Relaxed structures from a DFT study of GaCl3 adsorbed on bare TiN(100)

They can include metastable forms and reference structures, such as a clean host or a free molecule. Learned potentials proposed many of the starting structures, and made any amorphous part.

A slab (Cl3GaN52Ti52), relaxed in rev-vdW-DF2 with the first 52 atoms held:
108
Lattice="10.7851 0 0 0 10.7851 0 0 0 27.0378" pbc="T T F"
N 0 0 5.007
Ti 2.074 0.415 5.007
N 4.148 0.829 5.007
Ti 6.222 1.245 5.007
N 8.297 1.659 5.007
Ti 10.37 2.074 5.007
N 1.659 2.489 5.007
Ti 3.733 2.904 5.007
N 5.807 3.319 5.007
Ti 7.881 3.733 5.007
N 9.955 4.148 5.007
Ti 1.245 4.563 5.007
N 3.319 4.978 5.007
Ti 5.393 5.393 5.007
N 7.466 5.807 5.007
Ti 9.54 6.222 5.007
N 0.829 6.637 5.007
Ti 2.904 7.052 5.007
N 4.978 7.466 5.007
Ti 7.052 7.881 5.007
N 9.126 8.297 5.007
Ti 0.415 8.711 5.007
N 2.489 9.126 5.007
Ti 4.563 9.54 5.007
N 6.637 9.955 5.007
Ti 8.711 10.37 5.007
Ti 0 0 7.122
N 2.074 0.415 7.122
Ti 4.148 0.829 7.122
N 6.222 1.245 7.122
Ti 8.297 1.659 7.122
N 10.37 2.074 7.122
Ti 1.659 2.489 7.122
N 3.733 2.904 7.122
Ti 5.807 3.319 7.122
N 7.881 3.733 7.122
Ti 9.955 4.148 7.122
N 1.245 4.563 7.122
Ti 3.319 4.978 7.122
N 5.393 5.393 7.122
Ti 7.466 5.807 7.122
N 9.54 6.222 7.122
Ti 0.829 6.637 7.122
N 2.904 7.052 7.122
Ti 4.978 7.466 7.122
N 7.052 7.881 7.122
Ti 9.126 8.297 7.122
N 0.415 8.711 7.122
Ti 2.489 9.126 7.122
N 4.563 9.54 7.122
Ti 6.637 9.955 7.122
N 8.711 10.37 7.122
Ti 2.092 0.432 9.232
Ti 6.197 1.262 9.239
Ti 10.377 2.076 9.236
Ti 7.855 3.728 9.235
Ti 1.271 4.562 9.234
Ti 5.377 5.359 9.235
Ti 9.543 6.223 9.231
Ti 2.906 7.036 9.219
N 4.979 7.463 9.249
Ti 7.055 7.874 9.229
N 9.125 8.296 9.25
Ti 0.411 8.715 9.231
N 2.488 9.127 9.247
Ti 4.561 9.561 9.217
Ti 8.707 10.368 9.231
N 0.004 0.004 9.253
N 4.147 0.835 9.273
N 8.292 1.659 9.256
N 1.666 2.494 9.266
Ti 3.748 2.905 9.282
N 5.803 3.314 9.282
N 9.955 4.147 9.255
N 3.321 4.974 9.273
N 7.461 5.802 9.254
N 0.83 6.637 9.251
N 6.636 9.958 9.253
Ti 10.783 0.001 11.245
Ti 8.298 1.66 11.248
Ti 9.955 4.15 11.242
Ti 7.465 5.805 11.247
Ti 0.828 6.639 11.247
Ti 4.981 7.471 11.236
Ti 9.124 8.295 11.246
Ti 2.486 9.126 11.238
Ti 6.641 9.949 11.245
N 6.238 1.228 11.339
Ti 1.655 2.492 11.278
N 5.4 5.409 11.335
N 2.896 7.09 11.303
N 4.57 9.504 11.302
N 2.058 0.409 11.351
Ti 4.161 0.775 11.393
N 10.368 2.075 11.392
N 3.728 2.902 11.428
Ti 5.805 3.313 11.421
N 7.897 3.736 11.357
N 1.228 4.567 11.353
Ti 3.312 5.035 11.393
N 9.541 6.222 11.388
N 7.054 7.877 11.386
N 0.412 8.715 11.386
N 8.711 10.368 11.388
Cl 4.236 0.306 13.798
Cl 3.193 5.492 13.798
Cl 5.868 3.332 13.864
Ga 3.314 2.818 14.061

A slab (Cl3GaN52Ti52), relaxed in vdW-DF2 with the first 52 atoms held:
108
Lattice="11.0371 0 0 0 11.0371 0 0 0 27.6696" pbc="T T F"
N 0 0 5.124
Ti 2.122 0.424 5.124
N 4.245 0.849 5.124
Ti 6.367 1.274 5.124
N 8.491 1.698 5.124
Ti 10.613 2.122 5.124
N 1.698 2.547 5.124
Ti 3.821 2.972 5.124
N 5.943 3.396 5.124
Ti 8.065 3.821 5.124
N 10.188 4.245 5.124
Ti 1.274 4.67 5.124
N 3.396 5.094 5.124
Ti 5.519 5.519 5.124
N 7.641 5.943 5.124
Ti 9.763 6.367 5.124
N 0.849 6.792 5.124
Ti 2.972 7.217 5.124
N 5.094 7.641 5.124
Ti 7.217 8.065 5.124
N 9.339 8.491 5.124
Ti 0.424 8.915 5.124
N 2.547 9.339 5.124
Ti 4.67 9.763 5.124
N 6.792 10.188 5.124
Ti 8.915 10.613 5.124
Ti 0 0 7.288
N 2.122 0.424 7.288
Ti 4.245 0.849 7.288
N 6.367 1.274 7.288
Ti 8.491 1.698 7.288
N 10.613 2.122 7.288
Ti 1.698 2.547 7.288
N 3.821 2.972 7.288
Ti 5.943 3.396 7.288
N 8.065 3.821 7.288
Ti 10.188 4.245 7.288
N 1.274 4.67 7.288
Ti 3.396 5.094 7.288
N 5.519 5.519 7.288
Ti 7.641 5.943 7.288
N 9.763 6.367 7.288
Ti 0.849 6.792 7.288
N 2.972 7.217 7.288
Ti 5.094 7.641 7.288
N 7.217 8.065 7.288
Ti 9.339 8.491 7.288
N 0.424 8.915 7.288
Ti 2.547 9.339 7.288
N 4.67 9.763 7.288
Ti 6.792 10.188 7.288
N 8.915 10.613 7.288
Ti 2.152 0.438 9.45
Ti 10.613 2.122 9.446
Ti 8.036 3.815 9.444
Ti 1.313 4.675 9.449
Ti 9.771 6.369 9.447
Ti 7.215 8.059 9.449
Ti 8.905 10.611 9.446
N 0.003 0.002 9.477
N 4.243 0.856 9.502
Ti 6.331 1.291 9.47
N 8.484 1.696 9.479
N 1.705 2.55 9.482
Ti 3.847 2.975 9.49
N 5.942 3.394 9.504
N 10.191 4.245 9.475
N 3.4 5.088 9.501
Ti 5.491 5.483 9.466
N 7.635 5.941 9.479
N 0.853 6.792 9.477
Ti 2.978 7.194 9.456
N 5.094 7.639 9.483
N 9.337 8.49 9.476
Ti 0.424 8.917 9.451
N 2.549 9.338 9.48
Ti 4.665 9.791 9.454
N 6.787 10.191 9.482
Ti 11.035 0 11.507
Ti 8.498 1.694 11.513
Ti 1.689 2.547 11.517
Ti 10.187 4.244 11.499
Ti 7.645 5.948 11.512
Ti 0.853 6.79 11.516
Ti 5.092 7.636 11.513
Ti 9.338 8.491 11.514
Ti 2.548 9.345 11.512
Ti 6.786 10.185 11.517
N 2.098 0.42 11.592
N 6.38 1.26 11.611
N 10.612 2.123 11.643
N 3.819 2.971 11.624
N 8.098 3.827 11.566
N 1.252 4.666 11.588
N 5.525 5.535 11.611
N 9.765 6.367 11.642
N 2.967 7.234 11.607
N 7.218 8.065 11.643
N 0.422 8.917 11.642
N 4.672 9.747 11.607
N 8.915 10.61 11.643
Ti 4.238 0.85 11.711
Ti 5.967 3.4 11.683
Ti 3.395 5.092 11.71
Cl 4.036 0.711 14.194
Cl 6.463 3.5 14.181
Cl 3.147 5.141 14.192
Ga 4.332 3.075 15.7

A slab (Cl3GaN52Ti52), relaxed in rev-vdW-DF2 with the first 52 atoms held:
108
Lattice="10.7851 0 0 0 10.7851 0 0 0 27.0378" pbc="T T F"
N 0 0 5.007
Ti 2.074 0.415 5.007
N 4.148 0.829 5.007
Ti 6.222 1.245 5.007
N 8.297 1.659 5.007
Ti 10.37 2.074 5.007
N 1.659 2.489 5.007
Ti 3.733 2.904 5.007
N 5.807 3.319 5.007
Ti 7.881 3.733 5.007
N 9.955 4.148 5.007
Ti 1.245 4.563 5.007
N 3.319 4.978 5.007
Ti 5.393 5.393 5.007
N 7.466 5.807 5.007
Ti 9.54 6.222 5.007
N 0.829 6.637 5.007
Ti 2.904 7.052 5.007
N 4.978 7.466 5.007
Ti 7.052 7.881 5.007
N 9.126 8.297 5.007
Ti 0.415 8.711 5.007
N 2.489 9.126 5.007
Ti 4.563 9.54 5.007
N 6.637 9.955 5.007
Ti 8.711 10.37 5.007
Ti 0 0 7.122
N 2.074 0.415 7.122
Ti 4.148 0.829 7.122
N 6.222 1.245 7.122
Ti 8.297 1.659 7.122
N 10.37 2.074 7.122
Ti 1.659 2.489 7.122
N 3.733 2.904 7.122
Ti 5.807 3.319 7.122
N 7.881 3.733 7.122
Ti 9.955 4.148 7.122
N 1.245 4.563 7.122
Ti 3.319 4.978 7.122
N 5.393 5.393 7.122
Ti 7.466 5.807 7.122
N 9.54 6.222 7.122
Ti 0.829 6.637 7.122
N 2.904 7.052 7.122
Ti 4.978 7.466 7.122
N 7.052 7.881 7.122
Ti 9.126 8.297 7.122
N 0.415 8.711 7.122
Ti 2.489 9.126 7.122
N 4.563 9.54 7.122
Ti 6.637 9.955 7.122
N 8.711 10.37 7.122
Ti 2.075 0.413 9.234
Ti 6.223 1.249 9.232
Ti 10.366 2.09 9.234
Ti 3.729 2.902 9.231
Ti 7.9 3.758 9.24
Ti 1.217 4.559 9.226
N 3.316 4.978 9.249
Ti 5.413 5.397 9.222
Ti 2.903 7.052 9.23
Ti 7.078 7.869 9.243
Ti 0.395 8.701 9.228
Ti 4.57 9.542 9.23
Ti 8.715 10.351 9.233
N 10.784 0.001 9.254
N 4.149 0.83 9.251
N 8.296 1.661 9.256
N 1.656 2.489 9.253
N 5.812 3.321 9.253
N 9.952 4.152 9.276
N 7.467 5.809 9.277
Ti 9.521 6.219 9.256
N 0.823 6.634 9.256
N 4.983 7.468 9.253
N 9.127 8.291 9.276
N 2.486 9.124 9.251
N 6.641 9.952 9.256
Ti 4.149 0.83 11.246
Ti 8.298 1.664 11.246
Ti 1.654 2.491 11.249
Ti 5.806 3.319 11.247
Ti 3.318 4.979 11.234
Ti 4.975 7.466 11.247
Ti 2.492 9.124 11.24
Ti 6.642 9.957 11.249
Ti 10.784 10.778 11.247
N 1.264 4.566 11.332
N 5.364 5.387 11.315
Ti 0.832 6.636 11.251
N 0.438 8.715 11.335
N 2.076 0.413 11.388
N 6.221 1.246 11.388
N 10.374 2.058 11.354
N 3.731 2.905 11.389
N 7.875 3.719 11.353
Ti 9.956 4.149 11.408
Ti 7.45 5.805 11.39
N 9.541 6.223 11.359
N 2.904 7.05 11.389
N 7.04 7.893 11.353
Ti 9.13 8.296 11.409
N 4.564 9.543 11.389
N 8.709 10.385 11.353
Cl 10.191 4.13 13.843
Cl 6.981 5.71 13.834
Cl 9.334 8.403 13.844
Ga 9.054 6.124 15.288

A slab (Cl3GaN52Ti52), relaxed in vdW-DF2 with the first 52 atoms held:
108
Lattice="11.0371 0 0 0 11.0371 0 0 0 27.6696" pbc="T T F"
N 0 0 5.124
Ti 2.122 0.424 5.124
N 4.245 0.849 5.124
Ti 6.367 1.274 5.124
N 8.491 1.698 5.124
Ti 10.613 2.122 5.124
N 1.698 2.547 5.124
Ti 3.821 2.972 5.124
N 5.943 3.396 5.124
Ti 8.065 3.821 5.124
N 10.188 4.245 5.124
Ti 1.274 4.67 5.124
N 3.396 5.094 5.124
Ti 5.519 5.519 5.124
N 7.641 5.943 5.124
Ti 9.763 6.367 5.124
N 0.849 6.792 5.124
Ti 2.972 7.217 5.124
N 5.094 7.641 5.124
Ti 7.217 8.065 5.124
N 9.339 8.491 5.124
Ti 0.424 8.915 5.124
N 2.547 9.339 5.124
Ti 4.67 9.763 5.124
N 6.792 10.188 5.124
Ti 8.915 10.613 5.124
Ti 0 0 7.288
N 2.122 0.424 7.288
Ti 4.245 0.849 7.288
N 6.367 1.274 7.288
Ti 8.491 1.698 7.288
N 10.613 2.122 7.288
Ti 1.698 2.547 7.288
N 3.821 2.972 7.288
Ti 5.943 3.396 7.288
N 8.065 3.821 7.288
Ti 10.188 4.245 7.288
N 1.274 4.67 7.288
Ti 3.396 5.094 7.288
N 5.519 5.519 7.288
Ti 7.641 5.943 7.288
N 9.763 6.367 7.288
Ti 0.849 6.792 7.288
N 2.972 7.217 7.288
Ti 5.094 7.641 7.288
N 7.217 8.065 7.288
Ti 9.339 8.491 7.288
N 0.424 8.915 7.288
Ti 2.547 9.339 7.288
N 4.67 9.763 7.288
Ti 6.792 10.188 7.288
N 8.915 10.613 7.288
Ti 6.37 1.28 9.448
Ti 3.814 2.971 9.447
Ti 1.234 4.664 9.449
Ti 5.548 5.524 9.444
Ti 2.971 7.216 9.446
Ti 0.395 8.901 9.449
Ti 4.679 9.765 9.446
N 11.035 0.001 9.479
Ti 2.123 0.422 9.45
N 4.247 0.849 9.476
N 8.49 1.7 9.483
Ti 10.606 2.144 9.455
N 1.694 2.547 9.477
N 5.949 3.399 9.479
Ti 8.093 3.856 9.466
N 10.184 4.25 9.501
N 3.393 5.095 9.475
N 7.642 5.945 9.504
Ti 9.737 6.364 9.491
N 0.842 6.789 9.482
N 5.1 7.643 9.479
Ti 7.253 8.048 9.47
N 9.341 8.483 9.502
N 2.545 9.337 9.477
N 6.797 10.185 9.482
Ti 8.919 10.585 9.454
Ti 4.246 0.848 11.514
Ti 8.491 1.702 11.513
Ti 1.695 2.549 11.515
Ti 5.939 3.392 11.512
Ti 3.397 5.095 11.499
Ti 0.856 6.791 11.516
Ti 5.087 7.644 11.512
Ti 2.55 9.339 11.507
Ti 6.797 10.191 11.516
Ti 0 11.032 11.512
N 2.125 0.422 11.642
N 6.366 1.274 11.643
N 10.617 2.105 11.606
N 3.819 2.972 11.642
N 8.059 3.804 11.611
N 1.295 4.673 11.588
N 5.486 5.512 11.569
N 9.766 6.369 11.624
N 2.972 7.216 11.643
N 7.204 8.079 11.611
N 0.449 8.92 11.592
N 4.669 9.766 11.643
N 8.912 10.629 11.606
Ti 10.19 4.244 11.71
Ti 7.619 5.94 11.685
Ti 9.346 8.492 11.711
Cl 10.435 4.184 14.191
Cl 7.128 5.841 14.187
Cl 9.541 8.641 14.192
Ga 9.271 6.268 15.694
